Relaxed surfaces of Sc2Y3Zr3N8 (R-3m)

Miller indices refer to the conventional cell with roughly a = 6.6 Å, c = 16.2 Å. A slab's termination, or an adsorbate's site, needn't be the most stable one. Unless it was free, the lattice is the bulk crystal's, which may come from another functional.

A (01-12) slab (16 N, 4 Sc, 6 Y and 6 Zr atoms), relaxed in r2SCAN with the first 16 atoms held:
32
Lattice="6.5961 0 0 0 6.6234 0 0 0 22.4292" pbc="T T F"
N 3.298 0.151 6.411
N 0 0.136 6.54
N 0 3.249 6.476
N 3.298 3.252 6.54
Y 1.645 5.001 6.494
Y 4.951 5.001 6.494
Zr 1.646 1.697 6.622
Zr 4.95 1.697 6.622
N 1.607 1.727 8.735
N 4.989 1.727 8.735
Sc 0 0.027 8.795
Y 3.298 0.027 8.795
Zr 0 3.339 8.795
Sc 3.298 3.339 8.795
N 1.607 4.951 8.855
N 4.989 4.951 8.855
Y 1.633 1.685 11.111
Y 4.963 1.685 11.111
Zr 1.627 4.961 11.113
Zr 4.969 4.961 11.113
N 0 3.404 11.174
N 3.298 3.406 11.165
N 0 6.55 11.166
N 3.298 6.564 11.243
Zr 3.298 0.008 13.349
Sc 3.298 3.327 13.335
Sc 0 6.618 13.338
N 1.7 5.016 13.4
N 4.896 5.016 13.4
N 1.704 1.597 13.475
N 4.892 1.597 13.475
Y 0 3.312 13.528

A (01-12) slab with O added as an adsorbate (16 N, 1 O, 4 Sc, 6 Y and 6 Zr atoms), relaxed in r2SCAN with the first 16 atoms held:
33
Lattice="6.5961 0 0 0 6.6234 0 0 0 22.4292" pbc="T T F"
Y 0 3.315 6.438
N 1.705 1.598 6.453
N 4.891 1.598 6.453
N 1.698 5.017 6.534
N 4.898 5.017 6.534
Zr 3.298 0.008 6.584
Sc 3.298 3.327 6.598
Sc 0 6.618 6.597
N 3.298 6.554 8.739
Y 1.649 1.669 8.797
Y 4.947 1.669 8.797
N 3.298 3.411 8.798
Zr 1.649 4.981 8.797
Zr 4.947 4.981 8.797
N 0 6.552 8.797
N 0 3.408 8.855
Zr 0 3.419 11.142
N 1.594 4.953 11.102
N 5.002 4.953 11.102
N 1.648 1.734 11.206
N 4.949 1.734 11.206
Sc 3.298 3.397 11.184
Sc 0 6.589 11.152
Y 3.298 6.574 11.173
N 0 0.236 13.246
Zr 1.644 1.704 13.292
Zr 4.952 1.704 13.292
N 0 3.159 13.274
N 3.298 3.25 13.417
N 3.298 0.176 13.54
Y 1.542 5.022 13.883
Y 5.055 5.022 13.884
O 0.001 5.005 15.266

A (01-12) slab with O added as an adsorbate (16 N, 1 O, 4 Sc, 6 Y and 6 Zr atoms), relaxed in r2SCAN with the first 16 atoms held:
33
Lattice="6.5961 0 0 0 6.6234 0 0 0 22.4292" pbc="T T F"
Y 0 3.315 6.438
N 1.705 1.598 6.453
N 4.891 1.598 6.453
N 1.698 5.017 6.534
N 4.898 5.017 6.534
Zr 3.298 0.008 6.584
Sc 3.298 3.327 6.598
Sc 0 6.618 6.597
N 3.298 6.554 8.739
Y 1.649 1.669 8.797
Y 4.947 1.669 8.797
N 3.298 3.411 8.798
Zr 1.649 4.981 8.797
Zr 4.947 4.981 8.797
N 0 6.552 8.797
N 0 3.408 8.855
Sc 3.338 3.345 11.143
Zr 6.546 3.355 11.141
N 4.992 4.936 11.133
N 1.596 4.986 11.103
Y 3.352 0.002 11.169
Sc 6.556 0.007 11.186
N 1.606 1.689 11.203
N 4.991 1.729 11.208
N 3.161 3.277 13.224
Zr 1.648 1.729 13.289
N 0.145 3.285 13.257
N 6.581 0.128 13.436
Y 1.642 5.026 13.452
N 3.303 0.142 13.553
Zr 4.936 1.724 13.655
Y 4.938 4.811 13.821
O 4.95 2.989 15.117

A (01-12) slab (16 N, 4 Sc, 6 Y and 6 Zr atoms), relaxed in r2SCAN with the first 16 atoms held:
32
Lattice="6.5961 0 0 0 6.6234 0 0 0 22.4292" pbc="T T F"
Y 0 3.315 6.438
N 1.705 1.598 6.453
N 4.891 1.598 6.453
N 1.698 5.017 6.534
N 4.898 5.017 6.534
Zr 3.298 0.008 6.584
Sc 3.298 3.327 6.598
Sc 0 6.618 6.597
N 3.298 6.554 8.739
Y 1.649 1.669 8.797
Y 4.947 1.669 8.797
N 3.298 3.411 8.798
Zr 1.649 4.981 8.797
Zr 4.947 4.981 8.797
N 0 6.552 8.797
N 0 3.408 8.855
Zr 0 3.387 11.106
Sc 3.298 3.372 11.113
N 1.607 4.957 11.145
N 4.989 4.957 11.145
Sc 0 6.613 11.113
Y 3.298 6.616 11.108
N 1.615 1.725 11.223
N 4.982 1.724 11.223
Zr 1.646 1.699 13.304
Zr 4.951 1.699 13.304
N 0 0.14 13.403
N 3.298 3.254 13.402
N 3.298 0.154 13.51
N 0 3.248 13.451
Y 1.646 5.003 13.468
Y 4.951 5.003 13.469
